Relaxed surfaces of WCo3 (P63/mmc)

Miller indices refer to the conventional cell with roughly a = 5.1 Å, c = 4.1 Å. A slab's termination, or an adsorbate's site, needn't be the most stable one. Unless it was free, the lattice is the bulk crystal's, which may come from another functional.

A (0001) slab with H added as an adsorbate (Co72HW24, net moment 0.2 μB), relaxed in r2SCAN with the first 48 atoms held:
97
Lattice="5.1026 8.7277 0 -5.1026 8.7277 0 0 0 25.0679" pbc="T T F"
Co -1.265 5.093 6.127
Co 1.265 5.093 6.127
Co 0 7.295 6.137
Co -3.817 9.457 6.127
Co -1.286 9.457 6.127
Co 1.286 9.457 6.127
Co 3.817 9.457 6.127
Co -2.551 11.659 6.137
Co 2.551 11.659 6.137
Co -1.265 13.821 6.127
Co 1.265 13.821 6.127
Co 0 16.023 6.137
W 0 2.89 6.257
W -2.551 7.253 6.257
W 2.551 7.253 6.257
W 0 11.617 6.257
Co 0 1.408 8.189
Co -1.298 3.658 8.19
Co 1.298 3.658 8.19
Co -2.551 5.772 8.189
W 0 5.831 8.17
Co 2.551 5.772 8.189
Co -3.849 8.022 8.19
Co -1.253 8.022 8.19
Co 1.253 8.022 8.19
Co 3.849 8.022 8.19
Co 0 10.136 8.189
W -2.551 10.195 8.17
W 2.551 10.195 8.17
Co -1.298 12.386 8.19
Co 1.298 12.386 8.19
W 0 14.559 8.17
Co -1.296 5.073 10.249
Co 1.296 5.073 10.249
Co -3.847 9.436 10.249
Co -1.256 9.436 10.249
Co 1.256 9.436 10.249
Co 3.847 9.436 10.249
Co -1.296 13.8 10.249
Co 1.296 13.8 10.249
W 0 2.897 10.272
W -2.551 7.26 10.272
Co 0 7.317 10.25
W 2.551 7.26 10.272
W 0 11.624 10.272
Co -2.551 11.681 10.25
Co 2.551 11.681 10.25
Co 0 16.045 10.25
Co -0.001 1.41 12.32
Co -1.297 3.656 12.326
Co 1.296 3.655 12.321
Co -2.551 5.774 12.324
W 0 5.83 12.294
Co 2.551 5.773 12.318
Co -3.847 8.019 12.322
Co -1.256 8.019 12.322
Co 1.256 8.019 12.321
Co 3.847 8.019 12.321
Co 0.001 10.138 12.32
W -2.551 10.195 12.295
W 2.551 10.196 12.293
Co -1.296 12.383 12.321
Co 1.297 12.383 12.326
W 0 14.558 12.294
W -0.003 2.9 14.4
Co -1.297 5.073 14.384
Co 1.299 5.072 14.378
W -2.551 7.258 14.402
Co 0.001 7.318 14.378
W 2.551 7.261 14.398
Co -3.848 9.436 14.381
Co -1.255 9.436 14.381
Co 1.254 9.433 14.377
Co 3.849 9.433 14.377
W 0.003 11.628 14.4
Co -2.551 11.684 14.384
Co 2.551 11.685 14.387
Co -1.299 13.799 14.378
Co 1.297 13.801 14.384
Co -0.001 16.045 14.378
W 0.013 5.839 16.304
W -2.551 10.203 16.31
W 2.551 10.185 16.304
W -0.013 14.567 16.304
Co -0.005 1.436 16.432
Co 1.262 3.635 16.442
Co 2.551 5.795 16.435
Co -3.827 8 16.442
Co -1.275 8 16.442
Co 1.283 8 16.442
Co 3.82 8 16.442
Co 0.005 10.164 16.432
Co -1.262 12.363 16.442
Co -1.251 3.625 16.495
Co -2.551 5.818 16.476
Co 1.251 12.353 16.495
H 2.551 13.074 17.372

A (0001) slab with H added as an adsorbate (Co72HW24, net moment 0.2 μB), relaxed in r2SCAN with the first 48 atoms held:
97
Lattice="5.1026 8.7277 0 -5.1026 8.7277 0 0 0 25.0679" pbc="T T F"
Co -1.265 5.093 6.127
Co 1.265 5.093 6.127
Co 0 7.295 6.137
Co -3.817 9.457 6.127
Co -1.286 9.457 6.127
Co 1.286 9.457 6.127
Co 3.817 9.457 6.127
Co -2.551 11.659 6.137
Co 2.551 11.659 6.137
Co -1.265 13.821 6.127
Co 1.265 13.821 6.127
Co 0 16.023 6.137
W 0 2.89 6.257
W -2.551 7.253 6.257
W 2.551 7.253 6.257
W 0 11.617 6.257
Co 0 1.408 8.189
Co -1.298 3.658 8.19
Co 1.298 3.658 8.19
Co -2.551 5.772 8.189
W 0 5.831 8.17
Co 2.551 5.772 8.189
Co -3.849 8.022 8.19
Co -1.253 8.022 8.19
Co 1.253 8.022 8.19
Co 3.849 8.022 8.19
Co 0 10.136 8.189
W -2.551 10.195 8.17
W 2.551 10.195 8.17
Co -1.298 12.386 8.19
Co 1.298 12.386 8.19
W 0 14.559 8.17
Co -1.296 5.073 10.249
Co 1.296 5.073 10.249
Co -3.847 9.436 10.249
Co -1.256 9.436 10.249
Co 1.256 9.436 10.249
Co 3.847 9.436 10.249
Co -1.296 13.8 10.249
Co 1.296 13.8 10.249
W 0 2.897 10.272
W -2.551 7.26 10.272
Co 0 7.317 10.25
W 2.551 7.26 10.272
W 0 11.624 10.272
Co -2.551 11.681 10.25
Co 2.551 11.681 10.25
Co 0 16.045 10.25
Co -0.001 1.411 12.321
Co -1.296 3.655 12.323
Co 1.296 3.657 12.321
Co -2.552 5.774 12.322
W 0 5.831 12.298
Co 2.55 5.775 12.32
Co -3.847 8.02 12.323
Co -1.256 8.02 12.323
Co 1.255 8.019 12.322
Co 3.845 8.021 12.32
Co 0.001 10.138 12.32
W -2.552 10.195 12.294
W 2.551 10.197 12.296
Co -1.296 12.384 12.321
Co 1.297 12.383 12.328
W 0 14.558 12.295
W -0.003 2.899 14.394
Co -1.292 5.078 14.374
Co 1.299 5.067 14.383
W -2.556 7.26 14.4
Co -0.005 7.321 14.385
W 2.548 7.258 14.403
Co -3.856 9.432 14.383
Co -1.258 9.437 14.379
Co 1.25 9.435 14.381
Co 3.842 9.433 14.378
W -0.002 11.624 14.4
Co -2.553 11.679 14.376
Co 2.557 11.693 14.399
Co -1.301 13.795 14.379
Co 1.303 13.802 14.394
Co -0.008 16.045 14.373
W 0.004 5.832 16.323
W -2.56 10.205 16.308
W 2.542 10.195 16.312
W -0.021 14.575 16.305
Co -0.011 1.445 16.433
Co 1.275 3.626 16.437
Co 2.539 5.797 16.437
Co -3.829 7.996 16.441
Co -1.286 8.014 16.447
Co 1.277 7.993 16.447
Co 3.813 8.005 16.444
Co -0.003 10.157 16.439
Co -1.27 12.365 16.44
Co 1.244 12.358 16.44
Co -1.254 3.615 16.505
Co -2.573 5.81 16.472
H -1.388 5.041 17.477

A (0001) slab with N added as an adsorbate (Co72NW24, net moment 0.2 μB), relaxed in r2SCAN with the first 48 atoms held:
97
Lattice="5.1026 8.7277 0 -5.1026 8.7277 0 0 0 25.0679" pbc="T T F"
Co -1.265 5.093 6.127
Co 1.265 5.093 6.127
Co 0 7.295 6.137
Co -3.817 9.457 6.127
Co -1.286 9.457 6.127
Co 1.286 9.457 6.127
Co 3.817 9.457 6.127
Co -2.551 11.659 6.137
Co 2.551 11.659 6.137
Co -1.265 13.821 6.127
Co 1.265 13.821 6.127
Co 0 16.023 6.137
W 0 2.89 6.257
W -2.551 7.253 6.257
W 2.551 7.253 6.257
W 0 11.617 6.257
Co 0 1.408 8.189
Co -1.298 3.658 8.19
Co 1.298 3.658 8.19
Co -2.551 5.772 8.189
W 0 5.831 8.17
Co 2.551 5.772 8.189
Co -3.849 8.022 8.19
Co -1.253 8.022 8.19
Co 1.253 8.022 8.19
Co 3.849 8.022 8.19
Co 0 10.136 8.189
W -2.551 10.195 8.17
W 2.551 10.195 8.17
Co -1.298 12.386 8.19
Co 1.298 12.386 8.19
W 0 14.559 8.17
Co -1.296 5.073 10.249
Co 1.296 5.073 10.249
Co -3.847 9.436 10.249
Co -1.256 9.436 10.249
Co 1.256 9.436 10.249
Co 3.847 9.436 10.249
Co -1.296 13.8 10.249
Co 1.296 13.8 10.249
W 0 2.897 10.272
W -2.551 7.26 10.272
Co 0 7.317 10.25
W 2.551 7.26 10.272
W 0 11.624 10.272
Co -2.551 11.681 10.25
Co 2.551 11.681 10.25
Co 0 16.045 10.25
Co 0 1.416 12.333
Co -1.296 3.656 12.325
Co 1.294 3.655 12.333
Co -2.553 5.776 12.315
W 0 5.83 12.291
Co 2.544 5.773 12.325
Co -3.847 8.027 12.326
Co -1.254 8.016 12.312
Co 1.255 8.02 12.322
Co 3.844 8.026 12.325
Co 0.003 10.138 12.313
W -2.55 10.194 12.311
W 2.552 10.194 12.29
Co -1.304 12.378 12.324
Co 1.295 12.386 12.313
W -0.002 14.56 12.289
W -0.016 2.904 14.389
Co -1.299 5.078 14.372
Co 1.296 5.06 14.408
W -2.548 7.265 14.39
Co 0.004 7.316 14.376
W 2.551 7.262 14.394
Co -1.224 9.422 14.351
Co 1.26 9.437 14.377
Co 3.86 9.444 14.404
Co -3.844 9.451 14.411
W -0.001 11.624 14.385
Co -2.561 11.68 14.416
Co 2.544 11.674 14.362
Co -1.3 13.808 14.361
Co 1.3 13.798 14.375
Co -0.004 16.049 14.366
W -0.031 5.879 16.311
W 2.518 10.237 16.309
W -0.009 14.58 16.287
Co -1.354 3.689 16.405
Co -2.572 5.82 16.44
Co 2.548 5.805 16.427
Co -3.844 7.998 16.409
Co -1.303 8.005 16.444
Co 1.268 8.017 16.437
Co 3.81 8.015 16.44
W -2.518 10.184 16.415
Co -0.002 10.172 16.432
Co -1.266 12.386 16.4
Co 1.239 12.376 16.436
Co -0.058 1.477 16.541
Co 1.2 3.697 16.551
N 1.262 2.19 17.569

A (0001) slab with N added as an adsorbate (Co72NW24, net moment 0.2 μB), relaxed in r2SCAN with the first 48 atoms held:
97
Lattice="5.1026 8.7277 0 -5.1026 8.7277 0 0 0 25.0679" pbc="T T F"
Co -1.265 5.093 6.127
Co 1.265 5.093 6.127
Co 0 7.295 6.137
Co -3.817 9.457 6.127
Co -1.286 9.457 6.127
Co 1.286 9.457 6.127
Co 3.817 9.457 6.127
Co -2.551 11.659 6.137
Co 2.551 11.659 6.137
Co -1.265 13.821 6.127
Co 1.265 13.821 6.127
Co 0 16.023 6.137
W 0 2.89 6.257
W -2.551 7.253 6.257
W 2.551 7.253 6.257
W 0 11.617 6.257
Co 0 1.408 8.189
Co -1.298 3.658 8.19
Co 1.298 3.658 8.19
Co -2.551 5.772 8.189
W 0 5.831 8.17
Co 2.551 5.772 8.189
Co -3.849 8.022 8.19
Co -1.253 8.022 8.19
Co 1.253 8.022 8.19
Co 3.849 8.022 8.19
Co 0 10.136 8.189
W -2.551 10.195 8.17
W 2.551 10.195 8.17
Co -1.298 12.386 8.19
Co 1.298 12.386 8.19
W 0 14.559 8.17
Co -1.296 5.073 10.249
Co 1.296 5.073 10.249
Co -3.847 9.436 10.249
Co -1.256 9.436 10.249
Co 1.256 9.436 10.249
Co 3.847 9.436 10.249
Co -1.296 13.8 10.249
Co 1.296 13.8 10.249
W 0 2.897 10.272
W -2.551 7.26 10.272
Co 0 7.317 10.25
W 2.551 7.26 10.272
W 0 11.624 10.272
Co -2.551 11.681 10.25
Co 2.551 11.681 10.25
Co 0 16.045 10.25
Co -0.001 1.415 12.321
Co -1.292 3.661 12.331
Co 1.295 3.657 12.319
Co -2.547 5.776 12.332
W 0.004 5.835 12.309
Co 2.55 5.774 12.319
Co -3.846 8.018 12.323
Co -1.256 8.019 12.321
Co 1.254 8.023 12.316
Co 3.843 8.02 12.318
Co 0.001 10.139 12.315
W -2.553 10.194 12.288
W 2.552 10.2 12.294
Co -1.298 12.387 12.318
Co 1.299 12.386 12.326
W 0 14.559 12.291
W -0.005 2.894 14.409
Co -1.282 5.089 14.408
Co 1.306 5.059 14.38
W -2.561 7.265 14.405
Co -0.006 7.334 14.388
W 2.539 7.259 14.404
Co -3.857 9.435 14.371
Co -1.262 9.442 14.368
Co 1.246 9.439 14.379
Co 3.84 9.436 14.366
W -0.006 11.627 14.387
Co -2.55 11.671 14.364
Co 2.558 11.694 14.393
Co -1.303 13.797 14.377
Co 1.297 13.808 14.388
Co -0.011 16.048 14.369
W -2.559 10.202 16.302
W 2.558 10.2 16.3
W -0.021 14.578 16.299
Co -0.004 1.438 16.422
Co 1.311 3.622 16.429
Co 2.582 5.815 16.442
W 0.107 5.878 16.406
Co -3.825 8.004 16.427
Co -1.271 8.033 16.433
Co 3.827 8.016 16.429
Co -0.004 10.158 16.429
Co -1.263 12.361 16.43
Co 1.228 12.351 16.424
Co -2.62 5.776 16.501
Co 1.318 8.025 16.456
Co -1.272 3.593 16.559
N -1.25 5.18 17.505
